Relaxed structures from a DFT study of interstitial C at the asymmetric 64° grain boundary (8 -9 1 12)/(3 2 -5 -18) in hcp Ru

They can include metastable forms and reference structures, such as a clean host or a free molecule. Learned potentials proposed many of the starting structures, and made any amorphous part.

The clean boundary (Ru286), relaxed in r2SCAN:
286
Lattice="10.6408 0 0 1.3638 11.6981 0 0.0347 -5.6139 31.5616" pbc="T T T"
Ru 10.721 4.665 0.042
Ru 2.486 3.448 0.227
Ru 3.679 5.821 0.178
Ru 6.098 4.585 0.381
Ru 4.889 2.227 0.467
Ru 8.492 3.369 0.627
Ru 7.293 1.015 0.7
Ru 10.873 2.147 0.828
Ru 11.052 11.496 0.89
Ru 2.668 0.935 1.061
Ru 2.845 10.295 1.143
Ru 5.227 9.064 1.337
Ru 6.419 11.423 1.272
Ru 8.84 10.201 1.478
Ru 7.621 7.858 1.582
Ru 11.241 9.01 1.685
Ru 10.038 6.627 1.77
Ru 3.011 7.77 1.889
Ru 1.804 5.427 1.986
Ru 4.216 4.189 2.117
Ru 5.399 6.553 2.149
Ru 7.785 5.331 2.334
Ru 6.605 2.961 2.438
Ru 10.223 4.1 2.573
Ru 9.019 1.738 2.652
Ru 0.762 0.548 2.831
Ru 1.954 2.91 2.754
Ru 4.427 1.66 3.037
Ru 4.562 11.031 3.123
Ru 6.775 0.468 3.312
Ru 6.95 9.81 3.307
Ru 10.552 10.888 3.434
Ru 9.344 8.581 3.494
Ru 1.138 7.405 3.634
Ru 2.328 9.728 3.766
Ru 4.699 8.52 3.868
Ru 3.498 6.2 3.981
Ru 7.136 7.244 4.122
Ru 5.945 4.91 4.173
Ru 9.496 6.139 4.249
Ru 8.327 3.728 4.324
Ru 3.647 3.731 4.508
Ru 1.333 4.853 4.55
Ru 2.472 1.254 4.677
Ru 10.746 2.557 4.692
Ru 6.136 2.399 5.016
Ru 8.554 1.066 5.135
Ru 4.857 0.125 5.248
Ru 0.261 0.06 5.348
Ru 8.661 10.492 5.302
Ru 11.044 9.42 5.582
Ru 6.382 9.2 5.7
Ru 4.01 10.405 5.731
Ru 5.227 6.877 5.844
Ru 2.922 8.073 5.828
Ru 11.282 6.948 6.015
Ru 8.954 7.979 6.044
Ru 9.999 4.614 6.147
Ru 7.362 5.229 6.349
Ru 3.932 2.574 6.502
Ru 3.119 5.397 6.567
Ru 8.406 2.807 6.772
Ru 1.442 3.339 7.01
Ru 6.777 0.522 7.135
Ru 2.137 0.79 7.078
Ru 0.51 -1.317 7.51
Ru 7.047 7.528 7.539
Ru 6.12 3.111 7.615
Ru 10.413 1.246 7.834
Ru 6.464 10.277 7.848
Ru 0.886 5.734 7.999
Ru 5.415 5.618 8.096
Ru 4.552 8.246 8.073
Ru 10.717 8.479 8.102
Ru 4.479 0.992 8.318
Ru 8.726 -0.732 8.485
Ru 9.82 3.868 8.542
Ru 3.652 3.684 8.714
Ru 9.08 6.405 8.713
Ru 2.719 -0.992 8.841
Ru 7.978 1.891 9.08
Ru 3.101 6.243 9.101
Ru 8.39 9.022 9.182
Ru 1.955 1.703 9.371
Ru 7.359 4.478 9.44
Ru 2.363 8.757 9.518
Ru 6.349 -0.108 9.67
Ru 0.26 -0.325 9.912
Ru 1.363 4.151 9.883
Ru 6.606 7.028 9.95
Ru 5.589 2.491 10.125
Ru 11.244 6.835 10.216
Ru 5.942 9.586 10.307
Ru 10.241 2.202 10.435
Ru 4.905 5.054 10.57
Ru 10.584 9.387 10.569
Ru 3.867 0.48 10.757
Ru 9.533 4.844 10.853
Ru 4.245 7.652 10.943
Ru 8.531 0.233 11.024
Ru 3.224 3.051 11.228
Ru 8.855 7.395 11.218
Ru 2.164 -1.494 11.362
Ru 7.818 2.846 11.492
Ru 2.509 5.657 11.634
Ru 6.8 -1.74 11.669
Ru 1.484 1.065 11.865
Ru 7.144 5.403 11.919
Ru 1.814 8.234 12.042
Ru 6.112 0.848 12.12
Ru 0.776 3.653 12.317
Ru 6.443 7.998 12.355
Ru 10.413 -0.905 12.48
Ru 5.434 3.428 12.586
Ru 10.734 6.245 12.713
Ru 4.398 -1.141 12.76
Ru 9.708 1.666 12.931
Ru 4.732 6.02 13.007
Ru 10.056 8.812 13.124
Ru 3.714 1.434 13.233
Ru 9.028 4.253 13.372
Ru 4.05 8.577 13.431
Ru 7.994 -0.317 13.559
Ru 3.026 4.026 13.668
Ru 8.34 6.835 13.796
Ru 1.996 -0.547 13.864
Ru 7.312 2.26 14.017
Ru 2.331 6.608 14.085
Ru 6.286 -2.292 14.219
Ru 1.307 2.031 14.311
Ru 0.273 -2.522 14.509
Ru 6.62 4.854 14.451
Ru 5.599 0.275 14.655
Ru 11.259 4.623 14.745
Ru 10.226 0.043 14.945
Ru 5.931 7.425 14.878
Ru 4.907 2.86 15.101
Ru 10.565 7.199 15.167
Ru 3.883 -1.701 15.312
Ru 9.541 2.631 15.382
Ru 4.216 5.443 15.54
Ru 8.513 -1.937 15.598
Ru 3.188 0.869 15.744
Ru 8.852 5.216 15.818
Ru 7.823 0.642 16.021
Ru 3.526 8.022 15.964
Ru 2.498 3.454 16.18
Ru 8.156 7.786 16.25
Ru 1.474 -1.115 16.395
Ru 7.133 3.225 16.46
Ru 1.813 6.042 16.617
Ru 6.108 -1.341 16.684
Ru 0.78 1.461 16.817
Ru 6.441 5.809 16.907
Ru 5.42 1.231 17.11
Ru 11.766 8.606 17.053
Ru 10.732 4.053 17.251
Ru 5.753 8.376 17.343
Ru 9.709 -0.524 17.477
Ru 4.727 3.824 17.544
Ru 10.043 6.631 17.697
Ru 3.7 -0.751 17.766
Ru 9.014 2.058 17.893
Ru 4.045 6.401 18.002
Ru 7.989 -2.493 18.131
Ru 3.011 1.832 18.19
Ru 8.325 4.65 18.329
Ru 1.983 -2.728 18.437
Ru 7.308 0.064 18.554
Ru 2.331 4.418 18.631
Ru 1.305 -0.161 18.849
Ru 7.642 7.225 18.801
Ru 6.606 2.656 18.976
Ru 1.627 6.99 19.082
Ru 5.596 -1.914 19.207
Ru 11.263 2.431 19.245
Ru 5.927 5.237 19.442
Ru 10.225 -2.15 19.52
Ru 4.895 0.681 19.643
Ru 10.555 5.019 19.697
Ru 9.53 0.427 19.927
Ru 5.239 7.824 19.892
Ru 4.221 3.238 20.07
Ru 9.876 7.579 20.199
Ru 3.184 -1.311 20.343
Ru 8.815 3.033 20.334
Ru 3.508 5.852 20.538
Ru 7.795 -1.567 20.619
Ru 2.506 1.24 20.708
Ru 8.172 5.604 20.805
Ru 1.455 -3.303 20.992
Ru 7.135 1.03 20.992
Ru 1.799 3.883 21.126
Ru 6.097 -3.501 21.254
Ru 0.795 -0.751 21.346
Ru 6.451 3.593 21.437
Ru 5.434 -0.944 21.611
Ru 11.78 6.41 21.649
Ru 10.676 1.933 21.678
Ru 5.691 6.192 21.891
Ru 9.676 -2.673 22.043
Ru 4.68 1.606 22.122
Ru 10.085 4.381 22.19
Ru 3.649 -2.938 22.379
Ru 8.938 -0.159 22.46
Ru 4.061 4.193 22.482
Ru 9.32 7.077 22.72
Ru 2.959 -0.321 22.849
Ru 8.387 2.4 22.847
Ru 2.22 2.216 23.02
Ru 3.313 6.816 23.077
Ru 7.56 5.092 23.244
Ru 1.322 -2.395 23.46
Ru 7.487 -2.162 23.489
Ru 6.625 0.466 23.466
Ru 11.153 0.35 23.562
Ru 5.575 -4.193 23.713
Ru 1.627 4.838 23.727
Ru 5.919 2.973 23.946
Ru 4.993 -1.444 24.023
Ru 11.529 7.401 24.051
Ru 5.262 5.562 24.427
Ru 9.902 5.295 24.483
Ru 10.597 2.745 24.551
Ru 3.633 3.277 24.79
Ru 8.92 0.687 24.995
Ru 8.107 3.51 25.06
Ru 4.677 0.855 25.212
Ru 2.04 1.471 25.415
Ru 3.086 -1.895 25.518
Ru 0.757 -0.864 25.547
Ru 9.117 -1.988 25.734
Ru 6.812 -0.792 25.717
Ru 8.029 -4.321 25.83
Ru 5.657 -3.116 25.862
Ru 0.995 -3.335 25.979
Ru 11.779 6.024 26.214
Ru 3.378 -4.408 26.26
Ru 7.183 5.959 26.314
Ru 3.486 5.018 26.427
Ru 5.903 3.685 26.546
Ru 1.294 3.528 26.87
Ru 9.567 4.83 26.885
Ru 10.706 1.232 27.012
Ru 8.393 2.353 27.053
Ru 3.712 2.357 27.237
Ru 2.543 -0.055 27.312
Ru 4.903 -1.159 27.44
Ru 6.094 1.174 27.388
Ru 8.541 -0.116 27.581
Ru 7.34 -2.436 27.694
Ru 9.711 -3.643 27.795
Ru 10.901 -1.321 27.927
Ru 1.488 -4.804 28.128
Ru 2.695 -2.497 28.068
Ru 5.264 5.616 28.249
Ru 5.089 -3.726 28.254
Ru 7.478 -4.946 28.439
Ru 7.612 4.425 28.524
Ru 11.278 5.536 28.73
Ru 10.085 3.174 28.808
Ru 3.02 4.346 28.91
Ru 1.816 1.984 28.988
Ru 5.434 3.123 29.124
Ru 4.254 0.753 29.228
Ru 6.64 -0.468 29.412
Ru 7.823 1.895 29.444
Ru 10.235 0.657 29.576
Ru 9.028 -1.686 29.673
Ru 2.001 -0.542 29.792
Ru 0.798 -2.925 29.877
Ru 4.418 -1.774 29.98
Ru 3.199 -4.117 30.084
Ru 6.812 -2.979 30.225
Ru 5.62 -5.338 30.29
Ru 9.194 -4.21 30.418
Ru 9.371 5.15 30.501
Ru 0.988 -5.412 30.672
Ru 1.166 3.937 30.734
Ru 3.547 2.715 30.934
Ru 4.746 5.069 30.861
Ru 7.15 3.857 31.095
Ru 5.942 1.499 31.18
Ru 9.553 2.636 31.335
Ru 8.36 0.263 31.384
Ru 1.319 1.419 31.519

The boundary with its guests taken out again (Ru286), relaxed in r2SCAN:
286
Lattice="10.6408 0 -0.0074 1.3638 11.6981 -0.0062 0.0549 -5.6059 31.5639" pbc="T T T"
Ru 10.721 4.665 0.042
Ru 2.486 3.448 0.227
Ru 3.679 5.821 0.178
Ru 6.098 4.585 0.381
Ru 4.889 2.228 0.467
Ru 8.492 3.369 0.627
Ru 7.293 1.015 0.7
Ru 10.873 2.147 0.828
Ru 11.052 11.496 0.89
Ru 2.668 0.935 1.06
Ru 2.845 10.294 1.144
Ru 5.227 9.063 1.337
Ru 6.419 11.423 1.272
Ru 8.84 10.201 1.477
Ru 7.621 7.858 1.582
Ru 11.242 9.009 1.685
Ru 10.039 6.626 1.77
Ru 3.012 7.77 1.889
Ru 1.804 5.427 1.986
Ru 4.216 4.19 2.118
Ru 5.399 6.552 2.15
Ru 7.785 5.331 2.334
Ru 6.605 2.961 2.438
Ru 10.223 4.1 2.573
Ru 9.019 1.738 2.652
Ru 0.762 0.548 2.832
Ru 1.954 2.911 2.754
Ru 4.428 1.66 3.037
Ru 4.562 11.031 3.123
Ru 6.775 0.468 3.312
Ru 6.95 9.81 3.307
Ru 10.552 10.887 3.433
Ru 9.344 8.581 3.493
Ru 1.139 7.406 3.636
Ru 2.329 9.728 3.768
Ru 4.7 8.52 3.87
Ru 3.499 6.2 3.982
Ru 7.136 7.243 4.123
Ru 5.945 4.911 4.174
Ru 9.497 6.139 4.249
Ru 8.328 3.727 4.324
Ru 3.646 3.731 4.509
Ru 1.333 4.853 4.55
Ru 2.472 1.255 4.677
Ru 10.745 2.556 4.692
Ru 6.137 2.399 5.015
Ru 8.554 1.065 5.134
Ru 4.857 0.124 5.248
Ru 0.261 0.06 5.348
Ru 8.662 10.492 5.3
Ru 11.045 9.42 5.583
Ru 6.384 9.2 5.7
Ru 4.012 10.405 5.732
Ru 2.922 8.074 5.83
Ru 5.226 6.879 5.851
Ru 11.282 6.947 6.016
Ru 8.956 7.98 6.042
Ru 9.999 4.613 6.147
Ru 7.362 5.223 6.348
Ru 3.934 2.571 6.501
Ru 3.12 5.397 6.565
Ru 8.409 2.804 6.772
Ru 1.444 3.337 7.009
Ru 6.779 0.519 7.135
Ru 2.138 0.788 7.078
Ru 0.512 -1.318 7.516
Ru 7.054 7.523 7.535
Ru 6.122 3.106 7.616
Ru 10.415 1.243 7.835
Ru 6.465 10.276 7.846
Ru 0.888 5.73 8.007
Ru 5.417 5.609 8.094
Ru 4.571 8.236 8.113
Ru 10.719 8.476 8.102
Ru 4.48 0.989 8.318
Ru 8.727 -0.736 8.483
Ru 9.821 3.865 8.542
Ru 3.652 3.68 8.714
Ru 9.082 6.4 8.713
Ru 2.72 -0.994 8.841
Ru 7.979 1.887 9.08
Ru 3.101 6.238 9.102
Ru 8.391 9.019 9.181
Ru 1.955 1.7 9.371
Ru 7.361 4.474 9.44
Ru 2.361 8.753 9.518
Ru 6.349 -0.111 9.67
Ru 0.259 -0.329 9.913
Ru 1.363 4.147 9.884
Ru 6.603 7.025 9.944
Ru 5.589 2.488 10.125
Ru 11.245 6.832 10.216
Ru 5.941 9.583 10.303
Ru 10.241 2.198 10.436
Ru 4.905 5.049 10.57
Ru 10.583 9.384 10.569
Ru 3.868 0.476 10.757
Ru 9.534 4.841 10.853
Ru 4.241 7.648 10.941
Ru 8.531 0.229 11.024
Ru 3.224 3.047 11.228
Ru 8.854 7.391 11.216
Ru 2.162 -1.497 11.362
Ru 7.818 2.843 11.492
Ru 2.509 5.654 11.635
Ru 6.799 -1.744 11.668
Ru 1.484 1.062 11.865
Ru 7.143 5.4 11.917
Ru 1.813 8.231 12.042
Ru 6.112 0.844 12.12
Ru 0.776 3.65 12.317
Ru 6.442 7.995 12.354
Ru 10.412 -0.909 12.48
Ru 5.433 3.424 12.586
Ru 10.733 6.242 12.713
Ru 4.397 -1.145 12.76
Ru 9.708 1.663 12.931
Ru 4.731 6.017 13.006
Ru 10.055 8.809 13.125
Ru 3.714 1.43 13.232
Ru 9.028 4.25 13.371
Ru 4.05 8.574 13.43
Ru 7.993 -0.32 13.559
Ru 3.025 4.023 13.668
Ru 8.339 6.832 13.795
Ru 1.996 -0.55 13.865
Ru 7.311 2.257 14.017
Ru 2.33 6.605 14.084
Ru 6.285 -2.295 14.218
Ru 1.307 2.028 14.311
Ru 0.273 -2.525 14.508
Ru 6.619 4.85 14.452
Ru 5.598 0.271 14.655
Ru 11.258 4.62 14.745
Ru 10.226 0.039 14.945
Ru 5.93 7.422 14.877
Ru 4.906 2.857 15.101
Ru 10.564 7.196 15.167
Ru 3.882 -1.705 15.312
Ru 9.54 2.627 15.382
Ru 4.215 5.44 15.54
Ru 8.512 -1.94 15.597
Ru 3.187 0.866 15.744
Ru 8.851 5.213 15.817
Ru 7.822 0.638 16.021
Ru 3.525 8.019 15.964
Ru 2.497 3.451 16.18
Ru 8.155 7.783 16.25
Ru 1.474 -1.118 16.395
Ru 7.132 3.222 16.46
Ru 1.812 6.039 16.617
Ru 6.107 -1.344 16.684
Ru 0.779 1.458 16.817
Ru 6.439 5.807 16.906
Ru 5.418 1.228 17.11
Ru 11.765 8.603 17.053
Ru 10.731 4.05 17.251
Ru 5.752 8.373 17.343
Ru 9.707 -0.527 17.477
Ru 4.726 3.822 17.544
Ru 10.041 6.628 17.697
Ru 3.699 -0.754 17.767
Ru 9.012 2.055 17.893
Ru 4.044 6.399 18.002
Ru 7.988 -2.496 18.131
Ru 3.01 1.828 18.19
Ru 8.324 4.648 18.329
Ru 1.982 -2.731 18.436
Ru 7.306 0.061 18.555
Ru 2.33 4.415 18.631
Ru 1.304 -0.164 18.849
Ru 7.64 7.223 18.801
Ru 6.604 2.654 18.976
Ru 1.625 6.987 19.082
Ru 5.595 -1.917 19.207
Ru 11.261 2.428 19.244
Ru 5.926 5.234 19.442
Ru 10.224 -2.153 19.52
Ru 4.895 0.678 19.645
Ru 10.553 5.016 19.696
Ru 9.528 0.424 19.927
Ru 5.238 7.822 19.893
Ru 4.219 3.235 20.07
Ru 9.875 7.575 20.199
Ru 3.183 -1.313 20.345
Ru 8.813 3.031 20.333
Ru 3.506 5.849 20.538
Ru 7.796 -1.57 20.621
Ru 2.504 1.237 20.708
Ru 8.17 5.602 20.805
Ru 1.454 -3.306 20.993
Ru 7.133 1.029 20.992
Ru 1.796 3.88 21.126
Ru 6.096 -3.505 21.259
Ru 0.793 -0.754 21.345
Ru 6.448 3.59 21.437
Ru 5.435 -0.947 21.617
Ru 11.778 6.407 21.649
Ru 10.674 1.931 21.678
Ru 5.689 6.189 21.891
Ru 9.676 -2.675 22.043
Ru 4.677 1.604 22.122
Ru 10.082 4.378 22.19
Ru 3.647 -2.941 22.38
Ru 8.936 -0.16 22.46
Ru 4.058 4.191 22.482
Ru 9.318 7.072 22.72
Ru 2.955 -0.322 22.848
Ru 8.385 2.398 22.848
Ru 2.216 2.213 23.019
Ru 3.31 6.814 23.078
Ru 7.558 5.089 23.244
Ru 7.467 -2.158 23.448
Ru 1.319 -2.398 23.46
Ru 6.621 0.469 23.468
Ru 11.15 0.348 23.554
Ru 5.572 -4.198 23.716
Ru 1.623 4.835 23.727
Ru 5.915 2.972 23.946
Ru 4.984 -1.445 24.027
Ru 11.526 7.397 24.045
Ru 5.259 5.559 24.427
Ru 9.899 5.29 24.484
Ru 10.594 2.741 24.553
Ru 3.629 3.274 24.79
Ru 8.918 0.681 24.996
Ru 8.103 3.507 25.06
Ru 4.675 0.855 25.213
Ru 2.038 1.465 25.414
Ru 3.081 -1.902 25.519
Ru 0.755 -0.869 25.546
Ru 9.115 -1.996 25.732
Ru 6.812 -0.801 25.711
Ru 8.025 -4.327 25.829
Ru 5.653 -3.122 25.861
Ru 0.992 -3.342 25.978
Ru 11.776 6.018 26.214
Ru 3.375 -4.414 26.261
Ru 7.18 5.954 26.313
Ru 3.483 5.013 26.427
Ru 5.901 3.679 26.547
Ru 1.292 3.522 26.87
Ru 9.565 4.823 26.885
Ru 10.704 1.225 27.012
Ru 8.391 2.347 27.052
Ru 3.71 2.351 27.237
Ru 2.541 -0.061 27.312
Ru 4.902 -1.165 27.439
Ru 6.093 1.167 27.388
Ru 8.539 -0.122 27.579
Ru 7.338 -2.442 27.692
Ru 9.709 -3.65 27.794
Ru 10.898 -1.328 27.925
Ru 1.485 -4.809 28.128
Ru 2.693 -2.502 28.068
Ru 5.262 5.61 28.25
Ru 5.087 -3.732 28.254
Ru 7.475 -4.953 28.438
Ru 7.61 4.418 28.524
Ru 11.276 5.53 28.73
Ru 10.083 3.167 28.808
Ru 3.018 4.341 28.91
Ru 1.814 1.978 28.988
Ru 5.432 3.117 29.124
Ru 4.252 0.747 29.227
Ru 6.638 -0.474 29.411
Ru 7.821 1.889 29.444
Ru 10.233 0.651 29.575
Ru 9.026 -1.692 29.672
Ru 1.999 -0.548 29.792
Ru 0.796 -2.931 29.877
Ru 4.416 -1.78 29.979
Ru 3.197 -4.123 30.084
Ru 6.81 -2.985 30.225
Ru 5.618 -5.345 30.29
Ru 9.192 -4.216 30.418
Ru 9.369 5.143 30.501
Ru 0.986 -5.418 30.672
Ru 1.164 3.931 30.734
Ru 3.545 2.709 30.934
Ru 4.744 5.063 30.861
Ru 7.148 3.851 31.095
Ru 5.94 1.493 31.18
Ru 9.552 2.63 31.335
Ru 8.358 0.257 31.383
Ru 1.317 1.413 31.519
